Relaxed structures: Pm-3m PdCu3(100) on P63/mmc Mg(10-10)

6 cells of PdCu3(100) on 5 of Mg(10-10), with [011] along [0001]; the film is strained by +1.0% and +1.0% in the plane and −1.3% along its normal. The learned potential PET-MAD placed the film on the substrate, for up to three pairs of terminations. DFT then relaxed up to 6 Å on each side of the interface, with the rest of the substrate held and the rest of the film rigid, and the same atoms of each slab alone.

The interface (72 Cu, 50 Mg and 24 Pd atoms), relaxed in r2SCAN+rVV10:
146
Lattice="0 5.2365 0 -15.7088 0 0 0 0 40.32" pbc="T T F"
Mg -12.571 3.925 7.236
Mg -9.429 3.925 7.236
Mg -6.287 3.925 7.236
Mg -3.146 3.925 7.236
Mg -0.004 3.925 7.236
Mg -14.142 1.307 8
Mg -11 1.307 8
Mg -7.858 1.307 8
Mg -4.717 1.307 8
Mg -1.575 1.307 8
Mg -14.141 3.926 9.927
Mg -10.999 3.926 9.927
Mg -7.857 3.926 9.927
Mg -4.716 3.926 9.927
Mg -1.574 3.926 9.927
Mg -12.569 1.31 10.779
Mg -9.427 1.31 10.779
Mg -6.285 1.31 10.779
Mg -3.144 1.31 10.779
Mg -0.002 1.31 10.779
Mg -12.567 3.927 12.633
Mg -9.425 3.927 12.633
Mg -6.284 3.927 12.633
Mg -3.142 3.927 12.633
Mg 0 3.927 12.633
Mg -14.138 1.309 13.54
Mg -10.996 1.309 13.54
Mg -7.854 1.309 13.54
Mg -4.713 1.309 13.54
Mg -1.571 1.309 13.54
Mg -4.707 3.927 15.44
Mg -11.004 3.899 15.512
Mg -7.863 3.917 15.455
Mg -1.561 3.905 15.48
Mg -14.135 3.878 15.56
Mg -9.377 1.296 16.135
Mg -6.272 1.329 16.106
Mg -3.174 1.315 16.123
Mg -0.049 1.268 16.128
Mg -12.544 1.264 16.157
Mg -6.293 4.287 18.245
Mg -3.093 4.21 18.303
Mg -9.485 4.196 18.384
Mg -15.652 4.341 18.498
Mg -12.587 4.299 18.547
Mg -14.223 1.765 18.579
Mg -10.821 1.584 18.668
Mg -1.748 1.607 18.697
Mg -7.717 1.676 18.71
Mg -4.761 1.657 18.712
Pd -8.851 0.323 20.546
Pd -3.488 0.321 20.527
Pd -6.165 2.998 20.512
Pd -14.01 0.29 20.588
Pd -0.875 3.031 20.574
Pd -11.396 3.066 20.59
Cu -6.174 0.359 20.651
Cu -8.8 2.971 20.703
Cu -3.504 2.96 20.668
Cu -11.436 0.368 20.794
Cu -0.881 0.361 20.763
Cu -13.99 2.996 20.761
Cu -15.309 1.68 22.425
Cu -12.709 1.686 22.429
Cu -10.082 1.677 22.422
Cu -7.464 1.663 22.379
Cu -4.847 1.662 22.368
Cu -2.229 1.67 22.404
Cu -7.467 4.294 22.396
Cu -4.844 4.286 22.383
Cu -2.231 4.275 22.428
Cu -15.313 4.29 22.476
Cu -12.707 4.29 22.488
Cu -10.076 4.285 22.461
Pd -14.012 0.375 24.226
Cu -11.385 0.365 24.226
Pd -8.76 0.368 24.205
Cu -6.151 0.36 24.196
Pd -3.545 0.364 24.194
Cu -0.927 0.362 24.218
Cu -14.013 2.982 24.239
Pd -11.385 2.974 24.222
Cu -8.761 2.979 24.213
Pd -6.153 2.974 24.182
Cu -3.547 2.976 24.203
Pd -0.929 2.972 24.213
Cu -15.319 1.671 26.007
Cu -12.7 1.671 26.007
Cu -10.082 1.671 26.007
Cu -7.464 1.671 26.007
Cu -4.846 1.671 26.007
Cu -2.228 1.671 26.007
Cu -15.319 4.289 26.007
Cu -12.7 4.289 26.007
Cu -10.082 4.289 26.007
Cu -7.464 4.289 26.007
Cu -4.846 4.289 26.007
Cu -2.228 4.289 26.007
Pd -14.009 0.362 27.816
Cu -11.391 0.362 27.816
Pd -8.773 0.362 27.816
Cu -6.155 0.362 27.816
Pd -3.537 0.362 27.816
Cu -0.919 0.362 27.816
Cu -14.009 2.98 27.816
Pd -11.391 2.98 27.816
Cu -8.773 2.98 27.816
Pd -6.155 2.98 27.816
Cu -3.537 2.98 27.816
Pd -0.919 2.98 27.816
Cu -15.321 1.67 29.596
Cu -12.705 1.674 29.596
Cu -10.084 1.67 29.596
Cu -7.468 1.674 29.596
Cu -4.848 1.67 29.596
Cu -2.232 1.674 29.596
Cu -15.323 4.292 29.596
Cu -12.703 4.288 29.596
Cu -10.086 4.292 29.596
Cu -7.466 4.288 29.596
Cu -4.85 4.292 29.596
Cu -2.23 4.288 29.596
Pd -14.01 0.36 31.4
Cu -11.393 0.361 31.393
Pd -8.774 0.36 31.4
Cu -6.157 0.361 31.393
Pd -3.538 0.36 31.4
Cu -0.921 0.361 31.393
Cu -14.011 2.979 31.393
Pd -11.392 2.978 31.4
Cu -8.775 2.979 31.393
Pd -6.156 2.978 31.4
Cu -3.539 2.979 31.393
Pd -0.92 2.978 31.4
Cu -15.32 1.669 33.139
Cu -12.702 1.671 33.139
Cu -10.084 1.669 33.139
Cu -7.465 1.671 33.139
Cu -4.848 1.669 33.139
Cu -2.229 1.671 33.139
Cu -15.32 4.289 33.139
Cu -12.702 4.287 33.139
Cu -10.084 4.289 33.139
Cu -7.466 4.287 33.139
Cu -4.847 4.289 33.139
Cu -2.23 4.287 33.139

The strained slab of Pm-3m PdCu3(100) alone (72 Cu and 24 Pd atoms), relaxed in r2SCAN+rVV10:
96
Lattice="0 5.2365 0 -15.7088 0 0 0 0 25.6" pbc="T T F"
Pd -14.009 0.362 6.537
Pd -8.773 0.362 6.537
Pd -3.537 0.362 6.537
Pd -11.391 2.981 6.537
Pd -6.155 2.981 6.537
Pd -0.919 2.981 6.537
Cu -11.391 0.362 6.696
Cu -6.155 0.362 6.696
Cu -0.919 0.362 6.696
Cu -14.009 2.98 6.696
Cu -8.773 2.98 6.696
Cu -3.537 2.98 6.696
Cu -15.319 1.672 8.351
Cu -12.701 1.671 8.351
Cu -10.082 1.672 8.351
Cu -7.464 1.671 8.351
Cu -4.846 1.672 8.351
Cu -2.228 1.671 8.351
Cu -15.319 4.29 8.351
Cu -12.701 4.29 8.351
Cu -10.082 4.29 8.351
Cu -7.464 4.29 8.351
Cu -4.846 4.29 8.351
Cu -2.228 4.29 8.351
Pd -14.009 0.363 10.15
Pd -8.773 0.363 10.15
Pd -3.536 0.363 10.15
Pd -11.391 2.981 10.15
Pd -6.154 2.981 10.15
Pd -0.918 2.981 10.15
Cu -11.391 0.363 10.153
Cu -6.155 0.363 10.153
Cu -0.919 0.363 10.153
Cu -14.009 2.981 10.153
Cu -8.773 2.981 10.153
Cu -3.537 2.981 10.153
Cu -15.319 1.672 11.93
Cu -12.701 1.672 11.93
Cu -10.082 1.672 11.93
Cu -7.464 1.672 11.93
Cu -4.846 1.672 11.93
Cu -2.228 1.672 11.93
Cu -15.319 4.29 11.93
Cu -12.701 4.29 11.93
Cu -10.082 4.29 11.93
Cu -7.464 4.29 11.93
Cu -4.846 4.29 11.93
Cu -2.228 4.29 11.93
Pd -14.01 0.363 13.74
Cu -11.392 0.363 13.74
Pd -8.774 0.363 13.74
Cu -6.155 0.363 13.74
Pd -3.537 0.363 13.74
Cu -0.919 0.363 13.74
Cu -14.01 2.981 13.74
Pd -11.392 2.981 13.74
Cu -8.774 2.981 13.74
Pd -6.155 2.981 13.74
Cu -3.537 2.981 13.74
Pd -0.919 2.981 13.74
Cu -15.321 1.671 15.519
Cu -12.705 1.675 15.52
Cu -10.085 1.671 15.519
Cu -7.469 1.675 15.52
Cu -4.848 1.671 15.519
Cu -2.232 1.675 15.52
Cu -15.323 4.293 15.52
Cu -12.703 4.289 15.519
Cu -10.087 4.293 15.52
Cu -7.467 4.289 15.519
Cu -4.851 4.293 15.52
Cu -2.23 4.289 15.519
Pd -14.011 0.361 17.323
Cu -11.394 0.362 17.316
Pd -8.774 0.361 17.323
Cu -6.157 0.362 17.316
Pd -3.538 0.361 17.323
Cu -0.921 0.362 17.316
Cu -14.012 2.98 17.316
Pd -11.393 2.979 17.323
Cu -8.775 2.98 17.316
Pd -6.156 2.979 17.323
Cu -3.539 2.98 17.316
Pd -0.92 2.979 17.323
Cu -15.32 1.67 19.062
Cu -12.702 1.672 19.063
Cu -10.084 1.67 19.062
Cu -7.466 1.672 19.063
Cu -4.848 1.67 19.062
Cu -2.229 1.672 19.063
Cu -15.32 4.29 19.063
Cu -12.702 4.288 19.062
Cu -10.084 4.29 19.063
Cu -7.466 4.288 19.062
Cu -4.848 4.29 19.063
Cu -2.23 4.288 19.062

The interface (72 Cu, 50 Mg and 24 Pd atoms), relaxed in r2SCAN+rVV10:
146
Lattice="0 5.2365 0 -15.7088 0 0 0 0 40.32" pbc="T T F"
Mg -12.571 3.925 7.195
Mg -9.429 3.925 7.195
Mg -6.287 3.925 7.195
Mg -3.146 3.925 7.195
Mg -0.004 3.925 7.195
Mg -14.142 1.307 7.958
Mg -11 1.307 7.958
Mg -7.858 1.307 7.958
Mg -4.717 1.307 7.958
Mg -1.575 1.307 7.958
Mg -14.141 3.926 9.885
Mg -10.999 3.926 9.885
Mg -7.857 3.926 9.885
Mg -4.716 3.926 9.885
Mg -1.574 3.926 9.885
Mg -12.569 1.31 10.737
Mg -9.427 1.31 10.737
Mg -6.285 1.31 10.737
Mg -3.144 1.31 10.737
Mg -0.002 1.31 10.737
Mg -12.567 3.927 12.591
Mg -9.425 3.927 12.591
Mg -6.284 3.927 12.591
Mg -3.142 3.927 12.591
Mg 0 3.927 12.591
Mg -14.138 1.309 13.498
Mg -10.996 1.309 13.498
Mg -7.854 1.309 13.498
Mg -4.713 1.309 13.498
Mg -1.571 1.309 13.498
Mg -14.133 3.925 15.38
Mg -10.983 3.917 15.428
Mg -4.717 3.918 15.409
Mg -1.572 3.926 15.35
Mg -7.859 3.913 15.472
Mg -12.614 1.307 16.106
Mg -6.228 1.296 16.116
Mg -3.102 1.31 16.096
Mg -0.013 1.314 16.091
Mg -9.451 1.295 16.163
Mg -15.706 4.004 18.154
Mg -12.536 4.008 18.243
Mg -3.156 4.008 18.198
Mg -6.312 4.013 18.364
Mg -9.405 4.012 18.472
Mg -7.742 1.401 18.616
Mg -14.263 1.391 18.704
Mg -11.203 1.397 18.686
Mg -4.526 1.397 18.691
Mg -1.519 1.393 18.726
Cu -0.086 0.062 20.533
Cu -2.826 2.727 20.548
Cu -0.086 2.728 20.532
Cu -13.095 0.046 20.569
Cu -5.449 0.031 20.618
Cu -2.83 0.068 20.55
Cu -13.106 2.748 20.567
Cu -5.449 2.768 20.615
Cu -10.531 0.023 20.664
Cu -10.546 2.792 20.657
Cu -7.989 2.801 20.654
Cu -7.984 5.232 20.657
Cu -14.507 1.397 22.328
Pd -1.434 1.397 22.294
Cu -1.431 4.015 22.337
Pd -11.888 1.402 22.375
Cu -9.277 1.402 22.407
Pd -6.681 1.399 22.389
Cu -4.064 1.399 22.363
Pd -14.506 4.016 22.351
Pd -4.053 4.016 22.399
Cu -11.898 4.019 22.458
Pd -9.279 4.018 22.498
Cu -6.665 4.017 22.49
Cu -0.126 0.095 24.148
Cu -0.126 2.7 24.147
Cu -13.229 0.101 24.177
Cu -10.607 0.107 24.211
Cu -7.965 0.107 24.218
Cu -5.341 0.104 24.193
Cu -2.718 0.098 24.162
Cu -13.228 2.698 24.177
Cu -10.607 2.693 24.211
Cu -7.965 2.691 24.218
Cu -5.341 2.694 24.193
Cu -2.719 2.698 24.162
Cu -14.519 1.399 25.98
Pd -11.901 1.399 25.98
Cu -9.283 1.399 25.98
Pd -6.665 1.399 25.98
Cu -4.046 1.399 25.98
Pd -1.428 1.399 25.98
Pd -14.519 4.017 25.98
Cu -11.901 4.017 25.98
Pd -9.283 4.017 25.98
Cu -6.665 4.017 25.98
Pd -4.046 4.017 25.98
Cu -1.428 4.017 25.98
Cu -13.21 0.09 27.79
Cu -10.592 0.09 27.79
Cu -7.973 0.09 27.79
Cu -5.355 0.09 27.79
Cu -2.737 0.09 27.79
Cu -0.119 0.09 27.79
Cu -13.21 2.708 27.79
Cu -10.592 2.708 27.79
Cu -7.973 2.708 27.79
Cu -5.355 2.708 27.79
Cu -2.737 2.708 27.79
Cu -0.119 2.708 27.79
Cu -14.52 1.398 29.566
Pd -11.899 1.398 29.57
Cu -9.284 1.398 29.566
Pd -6.663 1.398 29.57
Cu -4.047 1.398 29.566
Pd -1.427 1.398 29.57
Pd -14.518 4.016 29.57
Cu -11.902 4.016 29.566
Pd -9.281 4.016 29.57
Cu -6.665 4.016 29.566
Pd -4.045 4.016 29.57
Cu -1.429 4.016 29.566
Cu -13.209 0.087 31.369
Cu -10.595 0.086 31.369
Cu -7.973 0.087 31.369
Cu -5.358 0.086 31.369
Cu -2.737 0.087 31.369
Cu -0.122 0.086 31.369
Cu -13.213 2.704 31.369
Cu -10.591 2.706 31.369
Cu -7.976 2.704 31.369
Cu -5.355 2.706 31.369
Cu -2.74 2.704 31.369
Cu -0.119 2.706 31.369
Cu -14.52 1.395 33.024
Cu -9.284 1.395 33.024
Cu -4.047 1.395 33.024
Cu -11.902 4.013 33.024
Cu -6.665 4.013 33.024
Cu -1.429 4.013 33.024
Pd -11.901 1.397 33.184
Pd -6.665 1.397 33.184
Pd -1.428 1.397 33.184
Pd -14.519 4.016 33.184
Pd -9.283 4.016 33.184
Pd -4.046 4.016 33.184

The strained slab of Pm-3m PdCu3(100) alone (72 Cu and 24 Pd atoms), relaxed in r2SCAN+rVV10:
96
Lattice="0 5.2365 0 -15.7088 0 0 0 0 25.6" pbc="T T F"
Cu -13.208 0.089 6.539
Cu -10.592 0.09 6.537
Cu -7.974 0.09 6.537
Cu -5.354 0.09 6.538
Cu -2.736 0.089 6.538
Cu -0.112 0.096 6.539
Cu -13.211 2.705 6.538
Cu -10.593 2.708 6.537
Cu -7.974 2.707 6.537
Cu -5.356 2.708 6.538
Cu -2.739 2.706 6.538
Cu -0.118 2.711 6.538
Cu -14.519 1.396 8.281
Pd -11.899 1.398 8.281
Cu -9.283 1.399 8.279
Pd -6.665 1.398 8.28
Cu -4.047 1.399 8.281
Pd -1.427 1.398 8.28
Pd -14.519 4.016 8.281
Cu -11.901 4.016 8.279
Pd -9.282 4.017 8.279
Cu -6.664 4.017 8.279
Pd -4.046 4.016 8.28
Cu -1.428 4.016 8.278
Cu -13.209 0.09 10.082
Cu -10.592 0.088 10.081
Cu -7.974 0.089 10.081
Cu -5.355 0.09 10.081
Cu -2.737 0.089 10.081
Cu -0.121 0.089 10.081
Cu -13.209 2.708 10.081
Cu -10.592 2.708 10.081
Cu -7.974 2.707 10.08
Cu -5.357 2.709 10.081
Cu -2.738 2.708 10.081
Cu -0.12 2.709 10.081
Cu -14.518 1.399 11.86
Pd -11.899 1.399 11.86
Cu -9.281 1.399 11.86
Pd -6.663 1.399 11.86
Cu -4.045 1.399 11.86
Pd -1.427 1.399 11.86
Pd -14.518 4.017 11.86
Cu -11.899 4.017 11.86
Pd -9.281 4.017 11.86
Cu -6.663 4.017 11.86
Pd -4.045 4.017 11.86
Cu -1.427 4.017 11.86
Cu -13.209 0.09 13.669
Cu -10.59 0.09 13.669
Cu -7.972 0.09 13.669
Cu -5.354 0.09 13.669
Cu -2.736 0.09 13.669
Cu -0.118 0.09 13.669
Cu -13.209 2.708 13.669
Cu -10.59 2.708 13.669
Cu -7.972 2.708 13.669
Cu -5.354 2.708 13.669
Cu -2.736 2.708 13.669
Cu -0.118 2.708 13.669
Cu -14.518 1.398 15.446
Pd -11.898 1.398 15.45
Cu -9.282 1.398 15.446
Pd -6.662 1.398 15.45
Cu -4.046 1.398 15.446
Pd -1.426 1.398 15.45
Pd -14.516 4.016 15.45
Cu -11.9 4.016 15.446
Pd -9.28 4.016 15.45
Cu -6.664 4.016 15.446
Pd -4.044 4.016 15.45
Cu -1.428 4.016 15.446
Cu -13.208 0.087 17.249
Cu -10.593 0.086 17.249
Cu -7.972 0.087 17.249
Cu -5.357 0.086 17.249
Cu -2.736 0.087 17.249
Cu -0.121 0.086 17.249
Cu -13.211 2.704 17.249
Cu -10.59 2.706 17.249
Cu -7.975 2.704 17.249
Cu -5.354 2.706 17.249
Cu -2.739 2.704 17.249
Cu -0.117 2.706 17.249
Cu -14.519 1.395 18.904
Cu -9.282 1.395 18.904
Cu -4.046 1.395 18.904
Cu -11.9 4.013 18.904
Cu -6.664 4.013 18.904
Cu -1.428 4.013 18.904
Pd -11.899 1.397 19.063
Pd -6.663 1.397 19.063
Pd -1.427 1.397 19.063
Pd -14.518 4.016 19.063
Pd -9.281 4.016 19.063
Pd -4.045 4.016 19.063
